Relaxed crystal structures

Cu7O4(AsO4)2 (P-1), relaxed in r2SCAN:
{"group": "P-1", "cell": {"a": 5.943, "b": 5.618, "c": 8.449, "alpha": 109.67, "beta": 110.84, "gamma": 61.79}, "sites": [["Cu", "1a", 0, 0, 0], ["Cu", "1d", 0.5, 0, 0], ["Cu", "1g", 0, 0.5, 0.5], ["Cu", "2i", 0.5653, 0.5471, 0.1876], ["Cu", "2i", 0.1236, 0.528, 0.1838], ["As", "2i", 0.6522, 0.1433, 0.4259], ["O", "2i", 0.6349, 0.2444, 0.9885], ["O", "2i", 0.1238, 0.2411, 0.9772], ["O", "2i", 0.7847, 0.7902, 0.3562], ["O", "2i", 0.3278, 0.2567, 0.3315], ["O", "2i", 0.7807, 0.2964, 0.3535], ["O", "2i", 0.7158, 0.2166, 0.6438]]}

Cu15O12(AsO4)2 (C2/m), relaxed in r2SCAN:
{"group": "C2/m", "cell": {"a": 10.206, "b": 5.772, "c": 13.867, "beta": 103.24}, "sites": [["Cu", "2a", 0, 0, 0], ["Cu", "2b", 0, 0.5, 0], ["Cu", "2c", 0, 0, 0.5], ["Cu", "4i", 0.0765, 0, 0.2168], ["Cu", "4i", 0.4214, 0, 0.7858], ["Cu", "8j", 0.1346, 0.2676, 0.6786], ["Cu", "8j", 0.2119, 0.2509, 0.8922], ["As", "4i", 0.3568, 0, 0.5446], ["O", "4i", 0.2202, 0, 0.5945], ["O", "4i", 0.3063, 0, 0.4198], ["O", "8j", 0.046, 0.258, 0.4142], ["O", "8j", 0.0489, 0.2505, 0.7901], ["O", "8j", 0.1263, 0.2499, 0.0033], ["O", "8j", 0.2028, 0.2462, 0.2186]]}

Cu11O8(AsO4)2 (P-1), relaxed in r2SCAN:
{"group": "P-1", "cell": {"a": 5.875, "b": 5.648, "c": 11.162, "alpha": 105.13, "beta": 105.08, "gamma": 62.62}, "sites": [["Cu", "1a", 0, 0, 0], ["Cu", "1d", 0.5, 0, 0], ["Cu", "1b", 0, 0, 0.5], ["Cu", "2i", 0.0685, 0.5304, 0.1394], ["Cu", "2i", 0.5718, 0.5234, 0.1355], ["Cu", "2i", 0.6144, 0.0635, 0.2714], ["Cu", "2i", 0.1658, 0.0482, 0.2699], ["As", "2i", 0.6592, 0.6495, 0.446], ["O", "2i", 0.7036, 0.7739, 0.128], ["O", "2i", 0.2037, 0.7694, 0.1231], ["O", "2i", 0.4306, 0.2825, 0.1446], ["O", "2i", 0.9394, 0.2807, 0.1484], ["O", "2i", 0.7962, 0.3057, 0.3948], ["O", "2i", 0.3427, 0.7738, 0.3794], ["O", "2i", 0.7996, 0.8062, 0.3927], ["O", "2i", 0.7005, 0.7058, 0.6043]]}

Cu11O8(AsO4)2 (P-1), relaxed in r2SCANh:
{"group": "P-1", "cell": {"a": 5.862, "b": 5.647, "c": 11.09, "alpha": 104.91, "beta": 104.63, "gamma": 62.68}, "sites": [["Cu", "1a", 0, 0, 0], ["Cu", "1d", 0.5, 0, 0], ["Cu", "1b", 0, 0, 0.5], ["Cu", "2i", 0.0727, 0.5307, 0.1406], ["Cu", "2i", 0.576, 0.5236, 0.1362], ["Cu", "2i", 0.6178, 0.0635, 0.2709], ["Cu", "2i", 0.1668, 0.0478, 0.2687], ["As", "2i", 0.6595, 0.6506, 0.4465], ["O", "2i", 0.7066, 0.7753, 0.1282], ["O", "2i", 0.2081, 0.7701, 0.1227], ["O", "2i", 0.4352, 0.2818, 0.1449], ["O", "2i", 0.9426, 0.2798, 0.1484], ["O", "2i", 0.7968, 0.3092, 0.3959], ["O", "2i", 0.3453, 0.7752, 0.3796], ["O", "2i", 0.7999, 0.8075, 0.3934], ["O", "2i", 0.6979, 0.708, 0.6045]]}

Cu15O12(AsO4)2 (P-1), relaxed in r2SCAN:
{"group": "P-1", "cell": {"a": 5.837, "b": 5.864, "c": 12.538, "alpha": 91.72, "beta": 85.94, "gamma": 64.28}, "sites": [["Cu", "1a", 0, 0, 0], ["Cu", "2i", 0.6574, 0.1997, 0.1999], ["Cu", "2i", 0.1819, 0.6587, 0.1968], ["Cu", "2i", 0.1824, 0.1747, 0.1903], ["Cu", "2i", 0.3784, 0.3907, 0.4026], ["Cu", "2i", 0.8913, 0.3837, 0.3923], ["Cu", "2i", 0.3941, 0.875, 0.3876], ["Cu", "2i", 0.8861, 0.8876, 0.3959], ["As", "2i", 0.6744, 0.6778, 0.0656], ["O", "2i", 0.8383, 0.8496, 0.1113], ["O", "2i", 0.3563, 0.834, 0.1146], ["O", "2i", 0.7934, 0.3624, 0.0894], ["O", "2i", 0.3136, 0.3149, 0.0687], ["O", "2i", 0.0771, 0.05, 0.32], ["O", "2i", 0.5737, 0.0619, 0.3276], ["O", "2i", 0.0191, 0.49, 0.27], ["O", "2i", 0.4739, 0.5162, 0.2787], ["O", "2i", 0.3022, 0.2832, 0.5377], ["O", "2i", 0.8068, 0.2729, 0.5299]]}

Cu7O4(AsO4)F4 (Fdd2), relaxed in r2SCAN:
{"group": "Fdd2", "cell": {"a": 13.177, "b": 19.526, "c": 13.256}, "sites": [["Cu", "8a", 0, 0, 0], ["Cu", "8a", 0, 0, 0.2223], ["Cu", "8a", 0, 0, 0.4496], ["Cu", "8a", 0, 0, 0.7149], ["Cu", "16b", 0.0248, 0.251, 0.966], ["Cu", "16b", 0.1098, 0.3766, 0.8545], ["Cu", "16b", 0.1157, 0.3788, 0.088], ["Cu", "16b", 0.1173, 0.3742, 0.3147], ["Cu", "16b", 0.1224, 0.3765, 0.5896], ["As", "16b", 0.0022, 0.2542, 0.7118], ["O", "16b", 0.0144, 0.0658, 0.3418], ["O", "16b", 0.0145, 0.3052, 0.6101], ["O", "16b", 0.0137, 0.4384, 0.6007], ["O", "16b", 0.0216, 0.1973, 0.314], ["O", "16b", 0.0892, 0.3063, 0.1969], ["O", "16b", 0.1114, 0.2091, 0.7313], ["O", "16b", 0.115, 0.4368, 0.2044], ["O", "16b", 0.1215, 0.0696, 0.7273], ["F", "16b", 0.0337, 0.0676, 0.5548], ["F", "16b", 0.0393, 0.4403, 0.3976], ["F", "16b", 0.0788, 0.3148, 0.4222], ["F", "16b", 0.0864, 0.1876, 0.5025]]}

Cu7O3(AsO4)F5 (Fdd2), relaxed in r2SCAN:
{"group": "Fdd2", "cell": {"a": 13.316, "b": 19.636, "c": 13.334}, "sites": [["Cu", "8a", 0, 0, 0.995], ["Cu", "8a", 0, 0, 0.2345], ["Cu", "8a", 0, 0, 0.448], ["Cu", "8a", 0, 0, 0.7056], ["Cu", "16b", 0.0252, 0.2513, 0.9629], ["Cu", "16b", 0.116, 0.3771, 0.8558], ["Cu", "16b", 0.1203, 0.3782, 0.0864], ["Cu", "16b", 0.0958, 0.3735, 0.3049], ["Cu", "16b", 0.1283, 0.3719, 0.5923], ["As", "16b", -0.0016, 0.2539, 0.7123], ["O", "16b", 0.0091, 0.0651, 0.3424], ["O", "16b", 0.0213, 0.3012, 0.6096], ["O", "16b", 0.0267, 0.1957, 0.3111], ["O", "16b", 0.0989, 0.3042, 0.1969], ["O", "16b", 0.0984, 0.204, 0.7384], ["O", "16b", 0.1133, 0.4373, 0.201], ["O", "16b", 0.1231, 0.069, 0.7246], ["F", "16b", 0.0187, 0.4383, 0.607], ["F", "16b", 0.0322, 0.0666, 0.5523], ["F", "16b", 0.0509, 0.4401, 0.3974], ["F", "16b", 0.0787, 0.313, 0.4153], ["F", "16b", 0.088, 0.186, 0.4979]]}

Cu29MgO24(AsO4)4 (P-1), relaxed in r2SCAN:
{"group": "P-1", "cell": {"a": 11.578, "b": 5.861, "c": 13.961, "alpha": 91.29, "beta": 102.15, "gamma": 119.8}, "sites": [["Cu", "1a", 0, 0, 0], ["Cu", "1d", 0.5, 0, 0], ["Cu", "1g", 0, 0.5, 0.5], ["Mg", "1h", 0.5, 0.5, 0.5], ["Cu", "2i", 0.25, 0.0003, -0.0003], ["Cu", "2i", 0.0322, 0.5252, 0.1079], ["Cu", "2i", 0.2845, 0.5297, 0.1063], ["Cu", "2i", 0.5325, 0.526, 0.108], ["Cu", "2i", 0.7844, 0.5285, 0.1066], ["Cu", "2i", 0.3178, 0.0594, 0.2171], ["Cu", "2i", 0.8179, 0.0568, 0.2183], ["Cu", "2i", 0.0668, 0.0501, 0.2133], ["Cu", "2i", 0.567, 0.0482, 0.2135], ["Cu", "2i", 0.3358, 0.5846, 0.3209], ["Cu", "2i", 0.8408, 0.5793, 0.3221], ["Cu", "2i", 0.1068, 0.5845, 0.321], ["Cu", "2i", 0.6117, 0.5739, 0.321], ["As", "2i", 0.1526, 0.1699, 0.4552], ["As", "2i", 0.6546, 0.1535, 0.4565], ["O", "2i", 0.1865, 0.2482, 0.9949], ["O", "2i", 0.4357, 0.2488, 0.994], ["O", "2i", 0.6865, 0.2476, 0.9953], ["O", "2i", 0.9356, 0.2486, 0.9943], ["O", "2i", 0.2524, 0.3039, 0.2068], ["O", "2i", 0.7525, 0.3016, 0.2072], ["O", "2i", 0.0037, 0.2993, 0.209], ["O", "2i", 0.5035, 0.2975, 0.2075], ["O", "2i", 0.3798, 0.8068, 0.2194], ["O", "2i", 0.8799, 0.8044, 0.2195], ["O", "2i", 0.1322, 0.8057, 0.2196], ["O", "2i", 0.6326, 0.8035, 0.2217], ["O", "2i", 0.0597, 0.8436, 0.4073], ["O", "2i", 0.5601, 0.8194, 0.415], ["O", "2i", 0.0586, 0.3214, 0.4151], ["O", "2i", 0.5625, 0.3016, 0.4125], ["O", "2i", 0.2981, 0.3211, 0.4125], ["O", "2i", 0.801, 0.3034, 0.413], ["O", "2i", 0.1948, 0.204, 0.5804], ["O", "2i", 0.696, 0.1926, 0.5819]]}

Cu15O12(AsO4)2 (P-1), relaxed in r2SCAN:
{"group": "P-1", "cell": {"a": 5.754, "b": 5.838, "c": 13.899, "alpha": 92.05, "beta": 100.86, "gamma": 118.89}, "sites": [["Cu", "1a", 0, 0, 0], ["Cu", "1d", 0.5, 0, 0], ["Cu", "1h", 0.5, 0.5, 0.5], ["Cu", "2i", 0.0719, 0.5304, 0.1077], ["Cu", "2i", 0.1411, 0.0586, 0.2151], ["Cu", "2i", 0.1815, 0.588, 0.3208], ["Cu", "2i", 0.2807, 0.4123, 0.6787], ["Cu", "2i", 0.3576, 0.9451, 0.7862], ["Cu", "2i", 0.4299, 0.4713, 0.8937], ["As", "2i", 0.1865, 0.8315, 0.5446], ["O", "2i", 0.0125, 0.3068, 0.2088], ["O", "2i", 0.1121, 0.3222, 0.4141], ["O", "2i", 0.1174, 0.8063, 0.4199], ["O", "2i", 0.1292, 0.7505, 0.0042], ["O", "2i", 0.2268, 0.1929, 0.7811], ["O", "2i", 0.2708, 0.8103, 0.2189], ["O", "2i", 0.3684, 0.1545, 0.5943], ["O", "2i", 0.3683, 0.2485, 0.9956], ["O", "2i", 0.3727, 0.6777, 0.5858], ["O", "2i", 0.4864, 0.6949, 0.7908]]}

Cu15O12(AsO4)2 (P-1), relaxed in HSEsol:
{"group": "P-1", "cell": {"a": 5.721, "b": 5.805, "c": 13.757, "alpha": 92.11, "beta": 100.58, "gamma": 119.06}, "sites": [["Cu", "1a", 0, 0, 0], ["Cu", "1d", 0.5, 0, 0], ["Cu", "1h", 0.5, 0.5, 0.5], ["Cu", "2i", 0.0741, 0.5292, 0.1074], ["Cu", "2i", 0.1491, 0.059, 0.2173], ["Cu", "2i", 0.19, 0.587, 0.32], ["Cu", "2i", 0.2751, 0.4132, 0.6797], ["Cu", "2i", 0.3521, 0.9457, 0.7849], ["Cu", "2i", 0.4263, 0.4715, 0.8934], ["As", "2i", 0.1842, 0.8295, 0.5436], ["O", "2i", 0.018, 0.3059, 0.2094], ["O", "2i", 0.1133, 0.3228, 0.4148], ["O", "2i", 0.115, 0.8017, 0.4187], ["O", "2i", 0.1295, 0.7512, 0.0045], ["O", "2i", 0.2211, 0.1929, 0.7806], ["O", "2i", 0.2753, 0.8083, 0.2192], ["O", "2i", 0.3665, 0.1532, 0.5921], ["O", "2i", 0.3694, 0.2484, 0.9954], ["O", "2i", 0.3683, 0.6763, 0.5849], ["O", "2i", 0.4801, 0.6944, 0.7903]]}

Cu15O12(AsO4)2 (P-1), relaxed in r2SCAN:
{"group": "P-1", "cell": {"a": 5.758, "b": 5.858, "c": 13.637, "alpha": 97.94, "beta": 89.2, "gamma": 119.25}, "sites": [["Cu", "2i", 0.247, -0.0015, 0.0009], ["Cu", "1h", 0.5, 0.5, 0.5], ["Cu", "2i", 0.265, 0.5313, 0.1079], ["Cu", "2i", 0.7668, 0.5283, 0.1054], ["Cu", "2i", 0.2872, 0.0602, 0.218], ["Cu", "2i", 0.7801, 0.0527, 0.2125], ["Cu", "2i", 0.2793, 0.5844, 0.3224], ["Cu", "2i", 0.8175, 0.5867, 0.3208], ["As", "2i", 0.8363, 0.1678, 0.4553], ["O", "2i", 0.3798, 0.7538, 0.0055], ["O", "2i", 0.8752, 0.7501, 0.0034], ["O", "2i", 0.1573, 0.3046, 0.2093], ["O", "2i", 0.6588, 0.3055, 0.2066], ["O", "2i", 0.9117, 0.8066, 0.2176], ["O", "2i", 0.4066, 0.8076, 0.2214], ["O", "2i", 0.1569, 0.319, 0.4146], ["O", "2i", 0.1555, 0.8029, 0.4197], ["O", "2i", 0.6774, 0.844, 0.4064], ["O", "2i", 0.6721, 0.32, 0.413]]}

Cu15O12(AsO4)2 (P1), relaxed in r2SCAN:
{"group": "P1", "cell": {"a": 5.789, "b": 5.817, "c": 12.529, "alpha": 84.07, "beta": 84.34, "gamma": 90.42}, "sites": [["Cu", "1a", 0.224, 0.974, 0.107], ["Cu", "1a", 0.719, 0.9731, 0.1098], ["Cu", "1a", 0.2192, 0.4755, 0.1112], ["Cu", "1a", 0.7205, 0.4719, 0.1112], ["Cu", "1a", 0.9149, 0.168, 0.3161], ["Cu", "1a", 0.9155, 0.6735, 0.3135], ["Cu", "1a", 0.4162, 0.1703, 0.3182], ["Cu", "1a", 0.4157, 0.6734, 0.3188], ["Cu", "1a", 0.1043, 0.8594, 0.5248], ["Cu", "1a", 0.6153, 0.8596, 0.5234], ["Cu", "1a", 0.106, 0.3692, 0.5232], ["Cu", "1a", 0.6155, 0.3679, 0.5237], ["Cu", "1a", 0.8107, 0.5586, 0.7227], ["Cu", "1a", 0.31, 0.0605, 0.727], ["Cu", "1a", 0.3056, 0.5623, 0.7281], ["As", "1a", -0.0042, 0.7675, 0.9148], ["As", "1a", 0.5289, 0.2721, 0.9153], ["O", "1a", -0.0084, 0.9801, 0.0016], ["O", "1a", -0.0051, 0.5213, 0.0054], ["O", "1a", 0.4976, 0.0189, 0.0017], ["O", "1a", 0.4912, 0.4769, 0.006], ["O", "1a", 0.9527, 0.9475, 0.2092], ["O", "1a", 0.4476, 0.9459, 0.212], ["O", "1a", 0.9476, 0.4408, 0.2124], ["O", "1a", 0.4477, 0.448, 0.2139], ["O", "1a", 0.8832, 0.8967, 0.4167], ["O", "1a", 0.3813, 0.8986, 0.4215], ["O", "1a", 0.8835, 0.4, 0.4153], ["O", "1a", 0.3832, 0.3972, 0.4203], ["O", "1a", 0.8373, 0.8217, 0.6221], ["O", "1a", 0.3395, 0.8327, 0.6261], ["O", "1a", 0.8395, 0.3407, 0.622], ["O", "1a", 0.3374, 0.3356, 0.6269], ["O", "1a", 0.7783, 0.7699, 0.8392], ["O", "1a", 0.2549, 0.7875, 0.8357], ["O", "1a", 0.3043, 0.2861, 0.8362], ["O", "1a", 0.7789, 0.2975, 0.8394]]}
